Relaxed structures: Fm-3m RbF(100) on R-3m RbPrSe2(10-14)

11 cells of RbF(100) on 4 of RbPrSe2(10-14), with [013] along [1-210]; the film is strained by +0.5% and −4.6% in the plane and +1.1% along its normal. The learned potential PET-MAD placed the film on the substrate, for up to three pairs of terminations. DFT then relaxed up to 6 Å on each side of the interface, with the rest of the substrate held and the rest of the film rigid, and the same atoms of each slab alone.

The interface (77 F, 24 Pr, 101 Rb and 48 Se atoms), relaxed in r2SCAN+rVV10:
250
Lattice="-8.7556 0 0 -4.3778 -18.7958 0 0 0 50.4" pbc="T T F"
Se -8.753 -17.02 6.881
Se -4.375 -17.02 6.881
Rb -10.939 -10.317 6.945
Rb -6.561 -10.317 6.945
Se -8.753 -7.623 6.881
Se -4.375 -7.623 6.881
Rb -6.561 -0.919 6.945
Rb -2.183 -0.919 6.945
Pr -10.945 -15.11 7.263
Pr -6.567 -15.11 7.263
Se -8.755 -13.011 7.272
Se -4.378 -13.011 7.272
Pr -6.567 -5.713 7.263
Pr -2.19 -5.713 7.263
Se -8.755 -3.613 7.272
Se -4.378 -3.613 7.272
Se -10.945 -14.965 10.173
Se -6.567 -14.965 10.173
Se -6.567 -5.567 10.173
Se -2.189 -5.567 10.173
Rb -8.754 -17.623 10.275
Rb -4.377 -17.623 10.275
Pr -8.757 -12.867 10.265
Pr -4.379 -12.867 10.265
Rb -8.754 -8.225 10.275
Rb -4.377 -8.225 10.275
Pr -8.757 -3.469 10.265
Pr -4.379 -3.469 10.265
Se -10.949 -10.834 10.461
Se -6.571 -10.834 10.461
Se -6.571 -1.436 10.461
Se -2.193 -1.436 10.461
Se -8.756 -12.865 13.32
Se -4.378 -12.865 13.32
Se -8.756 -3.467 13.32
Se -4.378 -3.467 13.32
Rb -10.945 -15.516 13.512
Rb -6.567 -15.516 13.512
Pr -10.945 -10.817 13.512
Pr -6.567 -10.817 13.512
Rb -6.567 -6.118 13.512
Rb -2.189 -6.118 13.512
Pr -6.567 -1.419 13.512
Pr -2.189 -1.419 13.512
Se -8.756 -18.167 13.705
Se -4.378 -18.167 13.705
Se -8.756 -8.769 13.705
Se -4.378 -8.769 13.705
Se -10.945 -10.825 16.516
Se -6.567 -10.825 16.516
Se -6.567 -1.427 16.516
Se -2.189 -1.427 16.516
Pr -8.756 -18.175 16.708
Pr -4.378 -18.175 16.708
Rb -8.756 -13.476 16.708
Rb -4.378 -13.476 16.708
Pr -8.756 -8.778 16.708
Pr -4.378 -8.778 16.708
Rb -8.756 -4.079 16.708
Rb -4.378 -4.079 16.708
Se -10.945 -16.128 16.901
Se -6.567 -16.128 16.901
Se -6.567 -6.73 16.901
Se -2.189 -6.73 16.901
Se -8.762 -18.164 19.702
Se -4.381 -18.164 19.728
Se -8.746 -8.778 19.689
Se -4.38 -8.767 19.691
Rb -10.956 -11.438 19.841
Pr -10.944 -16.102 19.918
Pr -6.579 -16.109 19.939
Rb -6.559 -11.433 19.93
Pr -6.569 -6.715 19.924
Pr -2.176 -6.713 19.891
Rb -6.556 -2.042 19.938
Rb -2.195 -2.041 19.884
Se -8.76 -14.06 20.094
Se -4.393 -14.093 20.082
Se -8.748 -4.673 20.073
Se -4.375 -4.707 20.099
Se -10.918 -16.076 22.936
Rb -4.346 -9.351 22.935
Se -2.123 -6.746 22.865
Rb -8.75 -18.751 22.964
Se -6.612 -16.056 22.992
Rb -8.745 -9.323 22.95
Se -6.595 -6.715 22.979
Rb -13.091 -18.749 23.06
Pr -4.39 -14.022 23.087
Pr -8.814 -13.883 23.124
Pr -4.346 -4.708 23.114
Pr -8.784 -4.561 23.091
Se -11.02 -11.937 23.157
Se -2.228 -2.606 23.234
Se -6.549 -11.983 23.403
Se -6.526 -2.672 23.376
F -4.284 -14.431 25.444
F -9.146 -13.55 25.446
F -4.091 -5.463 25.354
F -9.02 -4.591 25.473
Rb -10.255 -6.96 26.219
Rb -5.451 -17.128 26.285
Rb -10.589 -15.661 26.338
Rb -8.548 -10.563 26.326
Rb -3.405 -11.948 26.357
Rb -5.159 -8.621 26.374
Rb -6.565 -5.241 26.39
Rb -8.079 -1.897 26.383
Rb -6.752 -13.821 26.489
Rb -2.828 -3.328 26.489
F -11.639 -18.141 26.559
F -2.479 -9.441 26.572
F -7.743 -7.93 26.627
Rb -4.598 -0.184 26.558
F -1.892 -0.823 26.709
F -8 -16.371 26.752
F -5.936 -11.148 26.85
F -5.469 -2.767 26.887
F -4.996 -8.51 29.24
F -10.235 -6.841 29.228
Rb -11.589 -18.064 29.292
F -5.368 -17.061 29.297
F -10.621 -15.435 29.271
F -6.952 -13.719 29.33
F -3.331 -12.074 29.264
F -8.616 -10.432 29.273
Rb -2.414 -9.451 29.286
Rb -7.665 -7.835 29.306
F -6.606 -5.27 29.291
F -2.915 -3.509 29.344
F -8.18 -1.856 29.33
Rb -8.001 -16.325 29.38
Rb -4.398 -14.574 29.398
Rb -9.533 -12.954 29.373
Rb -5.949 -11.12 29.434
Rb -4.024 -5.993 29.375
Rb -9.129 -4.364 29.384
Rb -1.975 -0.86 29.368
F -4.606 -0.085 29.366
Rb -5.561 -2.652 29.454
F -11.559 -18.015 32.16
Rb -5.39 -17.161 32.16
F -7.977 -16.306 32.16
Rb -10.564 -15.452 32.16
F -4.395 -14.598 32.16
Rb -6.982 -13.743 32.16
F -9.569 -12.889 32.16
Rb -3.4 -12.035 32.16
F -5.987 -11.18 32.16
Rb -8.574 -10.326 32.16
F -2.405 -9.471 32.16
Rb -4.992 -8.617 32.16
F -7.579 -7.763 32.16
Rb -10.166 -6.908 32.16
F -3.997 -6.054 32.16
Rb -6.584 -5.2 32.16
F -9.171 -4.345 32.16
Rb -3.002 -3.491 32.16
F -5.589 -2.637 32.16
Rb -8.176 -1.782 32.16
F -2.007 -0.928 32.16
Rb -4.594 -0.073 32.16
Rb -11.559 -18.015 34.985
F -5.39 -17.161 34.985
Rb -7.977 -16.306 34.985
F -10.564 -15.452 34.985
Rb -4.395 -14.598 34.985
F -6.982 -13.743 34.985
Rb -9.569 -12.889 34.985
F -3.4 -12.035 34.985
Rb -5.987 -11.18 34.985
F -8.574 -10.326 34.985
Rb -2.405 -9.471 34.985
F -4.992 -8.617 34.985
Rb -7.579 -7.763 34.985
F -10.166 -6.908 34.985
Rb -3.997 -6.054 34.985
F -6.584 -5.2 34.985
Rb -9.171 -4.345 34.985
F -3.002 -3.491 34.985
Rb -5.589 -2.637 34.985
F -8.176 -1.782 34.985
Rb -2.007 -0.928 34.985
F -4.594 -0.073 34.985
F -11.559 -18.015 37.809
Rb -5.39 -17.161 37.809
F -7.977 -16.306 37.809
Rb -10.564 -15.452 37.809
F -4.395 -14.598 37.809
Rb -6.982 -13.743 37.809
F -9.569 -12.889 37.809
Rb -3.4 -12.035 37.809
F -5.987 -11.18 37.809
Rb -8.574 -10.326 37.809
F -2.405 -9.471 37.809
Rb -4.992 -8.617 37.809
F -7.579 -7.763 37.809
Rb -10.166 -6.908 37.809
F -3.997 -6.054 37.809
Rb -6.584 -5.2 37.809
F -9.171 -4.345 37.809
Rb -3.002 -3.491 37.809
F -5.589 -2.637 37.809
Rb -8.176 -1.782 37.809
F -2.007 -0.928 37.809
Rb -4.594 -0.073 37.809
Rb -11.552 -18.006 40.629
Rb -7.97 -16.298 40.629
Rb -4.388 -14.589 40.629
Rb -9.562 -12.88 40.629
Rb -5.98 -11.172 40.629
Rb -2.398 -9.463 40.629
Rb -7.572 -7.754 40.629
Rb -3.99 -6.045 40.629
Rb -9.164 -4.337 40.629
Rb -5.582 -2.628 40.629
Rb -2 -0.919 40.629
F -5.388 -17.154 40.664
F -10.562 -15.445 40.664
F -6.98 -13.736 40.664
F -3.398 -12.027 40.664
F -8.572 -10.319 40.664
F -4.99 -8.61 40.664
F -10.164 -6.901 40.664
F -6.582 -5.192 40.664
F -3 -3.484 40.664
F -8.174 -1.775 40.664
F -4.592 -0.066 40.664
F -11.562 -18.013 43.403
F -7.98 -16.304 43.403
F -4.398 -14.596 43.403
F -9.572 -12.887 43.403
F -5.99 -11.178 43.403
F -2.409 -9.47 43.403
F -7.582 -7.761 43.403
F -4 -6.052 43.403
F -9.174 -4.343 43.403
F -5.592 -2.635 43.403
F -2.01 -0.926 43.403
Rb -5.391 -17.158 43.465
Rb -10.565 -15.45 43.465
Rb -6.983 -13.741 43.465
Rb -3.401 -12.032 43.465
Rb -8.575 -10.323 43.465
Rb -4.993 -8.615 43.465
Rb -10.167 -6.906 43.465
Rb -6.585 -5.197 43.465
Rb -3.003 -3.489 43.465
Rb -8.177 -1.78 43.465
Rb -4.595 -0.071 43.465

The strained slab of Fm-3m RbF(100) alone (77 F and 77 Rb atoms), relaxed in r2SCAN+rVV10:
154
Lattice="-8.7556 0 0 -4.3778 -18.7958 0 0 0 30.24" pbc="T T F"
Rb -5.39 -17.126 6.639
Rb -10.564 -15.417 6.639
Rb -6.982 -13.708 6.639
Rb -3.4 -11.999 6.639
Rb -8.574 -10.291 6.639
Rb -4.992 -8.582 6.639
Rb -10.166 -6.873 6.639
Rb -6.584 -5.165 6.639
Rb -3.002 -3.456 6.639
Rb -8.176 -1.747 6.639
Rb -4.594 -0.039 6.639
F -11.561 -17.98 6.701
F -7.979 -16.271 6.701
F -4.397 -14.563 6.701
F -9.571 -12.854 6.701
F -5.989 -11.145 6.701
F -2.407 -9.437 6.701
F -7.581 -7.728 6.701
F -3.999 -6.019 6.701
F -9.173 -4.31 6.701
F -5.591 -2.602 6.701
F -2.009 -0.893 6.701
F -5.392 -17.126 9.446
F -10.566 -15.417 9.446
F -6.984 -13.708 9.446
F -3.402 -12 9.446
F -8.576 -10.291 9.446
F -4.994 -8.582 9.446
F -10.168 -6.874 9.446
F -6.586 -5.165 9.446
F -3.004 -3.456 9.446
F -8.178 -1.748 9.446
F -4.596 -0.039 9.446
Rb -11.558 -17.981 9.478
Rb -7.977 -16.272 9.478
Rb -4.395 -14.564 9.478
Rb -9.569 -12.855 9.478
Rb -5.987 -11.146 9.478
Rb -2.405 -9.438 9.478
Rb -7.579 -7.729 9.478
Rb -3.997 -6.02 9.478
Rb -9.171 -4.311 9.478
Rb -5.589 -2.603 9.478
Rb -2.007 -0.894 9.478
F -11.558 -17.983 12.296
Rb -5.389 -17.128 12.296
F -7.976 -16.274 12.296
Rb -10.563 -15.419 12.296
F -4.394 -14.565 12.296
Rb -6.981 -13.711 12.296
F -9.568 -12.856 12.296
Rb -3.399 -12.002 12.296
F -5.986 -11.148 12.296
Rb -8.573 -10.293 12.296
F -2.404 -9.439 12.296
Rb -4.991 -8.585 12.296
F -7.578 -7.73 12.296
Rb -10.165 -6.876 12.296
F -3.996 -6.021 12.296
Rb -6.583 -5.167 12.296
F -9.17 -4.313 12.296
Rb -3.001 -3.458 12.296
F -5.588 -2.604 12.296
Rb -8.175 -1.75 12.296
F -2.006 -0.895 12.296
Rb -4.593 -0.041 12.296
Rb -11.558 -17.983 15.121
F -5.389 -17.128 15.121
Rb -7.976 -16.274 15.121
F -10.563 -15.419 15.121
Rb -4.394 -14.565 15.121
F -6.981 -13.711 15.121
Rb -9.568 -12.856 15.121
F -3.399 -12.002 15.121
Rb -5.986 -11.148 15.121
F -8.573 -10.293 15.121
Rb -2.404 -9.439 15.121
F -4.991 -8.585 15.121
Rb -7.578 -7.73 15.121
F -10.165 -6.876 15.121
Rb -3.996 -6.021 15.121
F -6.583 -5.167 15.121
Rb -9.17 -4.313 15.121
F -3.001 -3.458 15.121
Rb -5.588 -2.604 15.121
F -8.175 -1.75 15.121
Rb -2.006 -0.895 15.121
F -4.593 -0.041 15.121
F -11.558 -17.983 17.945
Rb -5.389 -17.128 17.945
F -7.976 -16.274 17.945
Rb -10.563 -15.419 17.945
F -4.394 -14.565 17.945
Rb -6.981 -13.711 17.945
F -9.568 -12.856 17.945
Rb -3.399 -12.002 17.945
F -5.986 -11.148 17.945
Rb -8.573 -10.293 17.945
F -2.404 -9.439 17.945
Rb -4.991 -8.585 17.945
F -7.578 -7.73 17.945
Rb -10.165 -6.876 17.945
F -3.996 -6.021 17.945
Rb -6.583 -5.167 17.945
F -9.17 -4.313 17.945
Rb -3.001 -3.458 17.945
F -5.588 -2.604 17.945
Rb -8.175 -1.75 17.945
F -2.006 -0.895 17.945
Rb -4.593 -0.041 17.945
Rb -11.551 -17.974 20.765
F -5.387 -17.121 20.799
Rb -7.969 -16.265 20.765
F -10.561 -15.412 20.799
Rb -4.387 -14.556 20.765
F -6.979 -13.704 20.799
Rb -9.561 -12.848 20.765
F -3.397 -11.995 20.799
Rb -5.979 -11.139 20.765
F -8.571 -10.286 20.799
Rb -2.397 -9.43 20.765
F -4.989 -8.577 20.799
Rb -7.571 -7.722 20.765
F -10.163 -6.869 20.799
Rb -3.989 -6.013 20.765
F -6.581 -5.16 20.799
Rb -9.163 -4.304 20.765
F -2.999 -3.451 20.799
Rb -5.581 -2.596 20.765
F -8.173 -1.743 20.799
Rb -1.999 -0.887 20.765
F -4.591 -0.034 20.799
F -11.561 -17.981 23.539
F -7.979 -16.272 23.539
F -4.397 -14.563 23.539
F -9.571 -12.854 23.539
F -5.989 -11.146 23.539
F -2.408 -9.437 23.539
F -7.581 -7.728 23.539
F -3.999 -6.02 23.539
F -9.173 -4.311 23.539
F -5.591 -2.602 23.539
F -2.01 -0.893 23.539
Rb -5.39 -17.126 23.601
Rb -10.564 -15.417 23.601
Rb -6.982 -13.708 23.601
Rb -3.4 -12 23.601
Rb -8.574 -10.291 23.601
Rb -4.992 -8.582 23.601
Rb -10.166 -6.873 23.601
Rb -6.584 -5.165 23.601
Rb -3.002 -3.456 23.601
Rb -8.176 -1.747 23.601
Rb -4.594 -0.039 23.601
